Crystal record: Pd3Cu2AuIn6 (R-3)

Pd3Cu2AuIn6 was built from PdAuIn2 (P-3m1; itself a constructed crystal) by replacing 66.7% of the Au by Cu in an ordered pattern.

Method
The DFT code relaxed the cell in r2SCAN, with the DFT code's soft PAW datasets, plane waves to 500 eV, Gaussian smearing of 0.1 eV. A copy was also relaxed with the hybrid HSE06, PBEsol and the machine-learned potential MACE-MPA-0.

Computing times, on virtual CPUs of a shared AMD EPYC server
Method | k-points | One run
r2SCAN | 5×5×5 | 87 s on 1 CPU
PBEsol | 5×5×5 | 58 s on 1 CPU
HSE06 | 5×5×5 | 1.8 min on 8 CPUs
MACE-MPA-0 | n/a | under 1 s on 1 CPU
One run is the wall time to compute the 12-atom cell from scratch, at fixed geometry with those k-points, plus any analysis of its bands, orbitals and charges, which differs between methods.

HSE06 tends to make a metal's bands too wide and its moments too large, so a GGA is often nearer to measurement. The density of states is a broadened average over interpolated bands, and can be 20% or more from the value at the Fermi level itself.

Structure
data_Pd3Cu2AuIn6
_symmetry_space_group_name_H-M 'R-3'
_symmetry_Int_Tables_number 148
_cell_length_a 7.266
_cell_length_b 7.266
_cell_length_c 15.89
_cell_angle_alpha 90
_cell_angle_beta 90
_cell_angle_gamma 120
loop_
_atom_site_label
_atom_site_fract_x
_atom_site_fract_y
_atom_site_fract_z
Pd1 0 0 0.329
Pd2 0 0 0
In1 0.3341 0.0074 0.2501
Au1 0 0 0.5
Cu1 0 0 0.1656

Properties
Method | Formation energy (eV/atom) | Volume per atom (Å³) | Bulk modulus (GPa) | Density of states within 0.4 eV of E_F (states/eV per atom)
r2SCAN | −0.290 | 20.18 | n/a | 0.41
HSE06 | −0.333 | 20.48 | n/a | 0.36
PBEsol | −0.237 | 19.78 | n/a | 0.41
MACE-MPA-0 | −0.248 | 20.97 | 70 | n/a

It has no band gap in r2SCAN. It has none in HSE06 either.

Stability
At 0 K, r2SCAN finds no imaginary vibration at the zone centre. Its r2SCAN energy of mixing from PdAuIn2 and PdCuIn2 in the P-3m1 structure is +8 meV/atom.